Relaxed surfaces of Ta2CCu (R-3m)

Miller indices refer to the conventional cell with roughly a = 3.1 Å, c = 20.1 Å. A slab's termination, or an adsorbate's site, needn't be the most stable one. Unless it was free, the lattice is the bulk crystal's, which may come from another functional.

A (0001) slab (2 C, 2 Cu and 4 Ta atoms), relaxed in r2SCAN with the first 3 atoms held:
8
Lattice="3.092 0 0 -1.546 2.6777 0 0 0 26.0535" pbc="T T F"
Cu 0 0 11.99
Ta 0 1.785 14.064
C 1.546 0.893 15.297
Ta 0 0 7.473
C 0 1.785 8.67
Ta 1.546 0.893 9.907
Ta 0 0 16.541
Cu 0 1.785 18.515

A (10-14) slab (7 C, 7 Cu and 14 Ta atoms), relaxed in r2SCAN:
28
Lattice="3.092 0 0 0 7.5157 0 0 0 29.437" pbc="T T F"
C 1.546 6.507 7.391
Ta 0 5.002 7.468
Ta 0 0.402 7.909
Cu 1.546 2.792 8.018
Ta 1.546 6.039 9.654
Cu 0 3.747 9.936
C 0 0.013 10.025
Ta 1.546 1.506 10.308
Cu 1.546 4.745 11.943
Ta 0 7.119 12.151
C 1.546 1.116 12.452
Ta 0 2.649 12.599
Ta 1.546 0.985 14.602
C 0 2.544 14.719
Cu 0 6.302 14.719
Ta 1.546 4.103 14.835
Ta 0 2.439 16.838
C 1.546 3.972 16.985
Ta 0 5.485 17.286
Cu 1.546 0.343 17.494
Ta 1.546 3.582 19.129
C 0 5.075 19.413
Cu 0 1.341 19.501
Ta 1.546 6.565 19.783
Cu 1.546 2.296 21.419
Ta 0 4.686 21.528
Ta 0 0.086 21.969
C 1.546 6.097 22.046

A (1 0 -1 10) slab (7 C, 7 Cu and 14 Ta atoms), relaxed in r2SCAN:
28
Lattice="3.092 0 0 0 11.109 0 0 0 25.3839" pbc="T T F"
Ta 0 8.087 7.635
Cu 0 1.547 8.042
C 1.546 6.633 8.061
Ta 1.546 10.631 8.929
Cu 1.546 3.261 8.987
Ta 0 5.437 8.984
C 0 9.181 9.415
Ta 1.546 7.769 10.046
Ta 0 1.831 10.617
C 1.546 0.358 11.006
Ta 0 10.016 11.394
Cu 0 6.22 11.484
Ta 1.546 3.995 12.211
C 0 2.503 12.692
Cu 1.546 8.057 12.692
Ta 1.546 1.011 13.173
Cu 0 9.895 13.9
Ta 0 6.099 13.99
C 1.546 4.648 14.378
Ta 0 3.175 14.767
Ta 1.546 8.346 15.338
C 0 6.934 15.969
Cu 1.546 1.745 16.397
Ta 0 10.677 16.4
Ta 1.546 5.484 16.455
Cu 0 3.459 17.341
C 1.546 9.482 17.323
Ta 0 8.028 17.749
